Relaxed structures from a DFT study of the aqueous equilibrium C8H5O4⁻ ⇌ C8H4O4²⁻ + H⁺; ligand, in any protonation state: phthalate

They can include metastable forms and fragments. Learned potentials proposed many of the starting structures.

A dissolved species (8 C, 4 H and 4 O atoms, charge -2, singlet), relaxed in B3LYP-D4 in a continuum of water:
16
pbc="F F F"
O -1.475 -0.398 -2.773
C -0.459 0.124 -2.236
O 0.376 0.867 -2.823
C -0.194 -0.203 -0.776
C -0.159 -1.549 -0.381
C 0.148 -1.904 0.935
C 0.417 -0.906 1.877
C 0.382 0.437 1.494
C 0.074 0.802 0.175
C -0.024 2.279 -0.168
O -1.097 2.679 -0.698
O 0.96 3.011 0.131
H -0.361 -2.327 -1.122
H 0.178 -2.958 1.223
H 0.652 -1.173 2.911
H 0.584 1.219 2.23

A dissolved species with 12 outer waters (8 C, 28 H and 16 O atoms, charge -2, singlet), relaxed in B3LYP-D4 in a continuum of water:
52
pbc="F F F"
O -0.206 -2.187 -0.708
C 0.743 -1.392 -0.457
O 1.249 -0.591 -1.292
C 1.335 -1.44 0.932
C 1.563 -2.691 1.522
C 2.169 -2.792 2.776
C 2.544 -1.633 3.461
C 2.317 -0.381 2.885
C 1.71 -0.272 1.626
C 1.431 1.111 1.09
O 0.239 1.413 0.811
O 2.407 1.911 0.994
H 1.278 -3.594 0.978
H 2.35 -3.776 3.216
H 3.014 -1.702 4.445
H 2.599 0.527 3.422
O -4.08 -3.08 -0.646
H -4.292 -4.02 -0.751
H -3.441 -2.877 -1.38
O 4.033 -0.528 -1.38
H 4.367 -0.068 -0.579
H 3.054 -0.5 -1.296
O -0.205 3.042 -1.338
H -0.205 2.336 -2.029
H -0.002 2.545 -0.508
O -2.229 -2.388 -2.529
H -1.43 -2.28 -1.959
H -2.502 -1.466 -2.743
O -3.708 1.229 -0.566
H -3.147 0.843 0.154
H -3.423 2.17 -0.634
O -2.75 3.82 -0.852
H -1.811 3.578 -1.08
H -3.099 4.253 -1.646
O -0.196 0.898 -3.093
H 0.267 0.269 -2.489
H -1.145 0.642 -3.068
O 1.98 4.602 0.802
H 2.612 4.967 1.438
H 2.11 3.622 0.857
O -2.066 -2.577 1.245
H -1.323 -2.535 0.595
H -2.843 -2.799 0.684
O -2.131 0.211 1.44
H -1.219 0.528 1.23
H -2.096 -0.774 1.402
O 4.893 0.881 0.921
H 4.98 0.262 1.662
H 3.986 1.272 1.027
O -2.906 0.253 -2.928
H -3.531 0.548 -3.606
H -3.245 0.612 -2.059

A dissolved species with 12 outer waters (8 C, 28 H and 16 O atoms, charge -2, singlet), relaxed in B3LYP-D4 in a continuum of water:
52
pbc="F F F"
O -1.293 -2.257 -0.337
C -0.303 -1.534 -0.042
O 0.433 -0.933 -0.879
C 0.069 -1.41 1.417
C 0.352 -2.587 2.125
C 0.795 -2.535 3.449
C 0.955 -1.299 4.08
C 0.669 -0.123 3.384
C 0.218 -0.163 2.057
C -0.134 1.142 1.384
O -1.209 1.21 0.724
O 0.658 2.114 1.549
H 0.241 -3.55 1.623
H 1.02 -3.461 3.984
H 1.299 -1.248 5.116
H 0.782 0.844 3.878
O -1.453 3.186 -1.13
H -0.579 3.626 -1.064
H -1.402 2.496 -0.421
O -3.351 -0.457 0.54
H -2.6 0.171 0.682
H -2.881 -1.287 0.332
O -3.961 -4.606 -3.19
H -3.474 -3.758 -3.037
H -3.855 -4.784 -4.136
O -2.147 1.608 -3.264
H -1.47 0.895 -3.339
H -1.829 2.199 -2.539
O 3.294 1.495 1.29
H 3.239 0.67 0.744
H 2.347 1.726 1.466
O -4.108 0 -2.128
H -3.884 -0.07 -1.17
H -3.448 0.632 -2.503
O -0.443 -0.597 -3.443
H -0.078 -0.709 -2.528
H -1.196 -1.226 -3.439
O 3.056 -0.745 -0.25
H 3.518 -0.649 -1.097
H 2.092 -0.785 -0.486
O 1.033 4.171 -0.237
H 1.94 3.95 -0.543
H 0.846 3.476 0.438
O 3.677 3.321 -0.761
H 3.613 2.654 -0.032
H 3.748 2.796 -1.572
O -2.613 -2.269 -2.721
H -3.231 -1.511 -2.576
H -2.096 -2.311 -1.876
O 4.182 0.593 3.746
H 3.888 0.933 2.866
H 5.072 0.954 3.863

A dissolved species with 12 outer waters (8 C, 28 H and 16 O atoms, charge -2, singlet), relaxed in B3LYP-D4 in a continuum of water:
52
pbc="F F F"
O -1.628 -2.068 -1.723
C -0.553 -1.698 -1.173
O 0.344 -1.011 -1.738
C -0.305 -2.126 0.256
C -0.255 -3.495 0.549
C 0.045 -3.935 1.841
C 0.293 -3.005 2.855
C 0.24 -1.638 2.571
C -0.069 -1.188 1.28
C -0.201 0.297 1.046
O -1.246 0.719 0.479
O 0.733 1.046 1.455
H -0.436 -4.22 -0.248
H 0.087 -5.006 2.054
H 0.524 -3.343 3.868
H 0.419 -0.907 3.363
O 3.328 0.149 1.251
H 3.297 -0.049 0.281
H 2.389 0.377 1.448
O -1.803 2.517 -1.507
H -2.65 2.085 -1.762
H -1.518 1.997 -0.719
O -3.445 -0.787 0.014
H -2.672 -0.214 0.257
H -3.032 -1.417 -0.614
O 2.978 -0.307 -1.436
H 2.058 -0.662 -1.447
H 2.865 0.606 -1.795
O -2.399 -0.528 -3.873
H -2.103 -1.141 -3.154
H -1.665 0.116 -3.927
O -0.128 1.198 -3.273
H 0.037 0.37 -2.758
H -0.715 1.729 -2.68
O -4.056 0.956 -2.181
H -3.551 0.441 -2.855
H -3.999 0.39 -1.381
O 1.686 3.265 0.108
H 1.211 2.521 0.546
H 2.549 3.271 0.574
O 3.983 2.746 1.674
H 3.909 1.773 1.481
H 4.925 2.965 1.623
O 2.338 2.242 -2.383
H 1.481 1.949 -2.769
H 2.092 2.645 -1.515
O -3.462 -2.363 2.308
H -4.386 -2.572 2.506
H -3.502 -1.806 1.495
O 1.898 2.476 3.626
H 1.37 1.952 2.992
H 2.702 2.691 3.112
